Relaxed point defects in InAsTe3 (R3m)

Each is one defect in a periodic cell, named by the atoms that it adds and removes. Nearby atoms may have rearranged, and its site needn't be the most stable one. Unless it was free, the lattice is the bulk crystal's, which may come from another functional.

As in place of one Te atom (As11In10Te29, charge -1), relaxed in r2SCAN+rVV10:
50
Lattice="-10.4191 3.6093 0 -4.1676 -4.8124 -9.8797 -6.2515 -6.0155 9.8797" pbc="T T T"
In -12.445 -2.468 -8.012
In -8.271 -2.511 -8.001
Te -6.156 -3.657 -6.467
Te -14.554 -3.646 -6.474
Te -12.481 -0.066 -6.46
Te -10.378 -3.664 -6.446
Te -16.661 -4.691 -3.376
Te -12.575 -4.695 -3.38
Te -8.312 -4.715 -3.369
Te -6.291 -1.185 -3.354
Te -10.485 -1.133 -3.368
As -14.585 -1.167 -3.313
As -6.039 -5.922 -1.955
As -12.685 -2.302 -1.982
As -18.73 -6 -1.889
As -14.565 -6.008 -1.895
As -10.394 -6.033 -1.877
As -4.138 -2.623 -1.929
As -8.335 -2.428 -1.871
As -10.405 1.204 -1.884
Te -16.747 -7.156 -0.098
Te -12.535 -7.162 -0.113
Te -8.42 -7.191 -0.081
Te -14.632 -3.55 -0.06
Te -8.382 0.065 -0.068
Te -4.222 0.092 -0.058
Te -10.445 -3.575 -0.03
Te -6.296 -3.544 -0.041
Te -12.551 0.048 -0.043
In -10.336 -8.439 1.84
In -8.378 -4.818 1.84
In -16.652 -4.873 1.856
In -12.441 -4.878 1.866
In -10.387 -1.273 1.9
In -6.21 -1.262 1.891
In -14.568 -1.249 1.918
In -2.042 -1.247 1.861
Te -14.553 -6.083 3.366
Te -6.275 -6.067 3.389
Te -12.493 -2.475 3.438
Te -4.116 -2.428 3.445
Te -10.393 -6.067 3.457
Te -8.3 -2.438 3.456
Te -8.381 -7.216 6.506
Te -14.635 -3.555 6.493
Te -10.458 -3.532 6.496
Te -6.289 -3.538 6.489
As -12.492 -4.842 7.985
As -8.32 -4.846 7.985
Te -6.304 -5.962 9.768

In in place of one Te atom (As10In11Te29, charge -2, atomic moments summing to 0.6 μB), loosely relaxed in r2SCAN+rVV10:
50
Lattice="-10.4191 3.6093 0 -4.1676 -4.8124 -9.8797 -6.2515 -6.0155 9.8797" pbc="T T T"
In -12.481 -2.467 -7.914
In -8.301 -2.563 -7.842
Te -14.57 -3.699 -6.365
Te -10.425 -3.736 -6.368
Te -6.142 -3.754 -6.329
Te -12.484 -0.075 -6.282
In -14.544 -1.172 -3.577
Te -12.44 -4.84 -3.461
Te -10.399 -1.188 -3.499
Te -16.701 -4.782 -3.39
Te -8.337 -4.808 -3.391
Te -6.248 -1.131 -3.388
As -12.397 -2.448 -2.279
As -6.215 -6.004 -2.118
As -4.152 -2.357 -2.111
As -8.276 -2.454 -1.853
As -14.622 -6.057 -1.799
As -10.472 -6.066 -1.834
As -18.757 -6.045 -1.838
As -10.431 1.225 -1.793
Te -16.727 -7.171 -0.081
Te -10.387 -3.605 -0.091
Te -6.271 -3.579 -0.104
Te -12.509 0.07 -0.079
Te -8.38 0.067 -0.106
Te -8.443 -7.299 0.047
Te -12.552 -7.182 -0.05
Te -14.658 -3.561 -0.043
Te -4.204 0.145 0.022
In -12.519 -4.836 1.79
In -8.369 -4.841 1.82
In -10.454 -1.254 1.809
In -6.223 -1.284 1.832
In -16.662 -4.818 1.876
In -14.602 -1.307 1.879
In -2.045 -1.316 1.874
In -10.338 -8.456 2.002
Te -14.564 -6.087 3.401
Te -12.489 -2.469 3.409
Te -4.165 -2.502 3.418
Te -8.34 -2.434 3.379
Te -10.463 -6.003 3.455
Te -6.295 -6.04 3.46
Te -8.386 -7.108 6.456
Te -14.607 -3.554 6.513
Te -6.301 -3.575 6.515
Te -10.445 -3.51 6.536
As -12.518 -4.761 8.049
As -8.32 -4.814 8.039
Te -6.317 -6.01 9.805
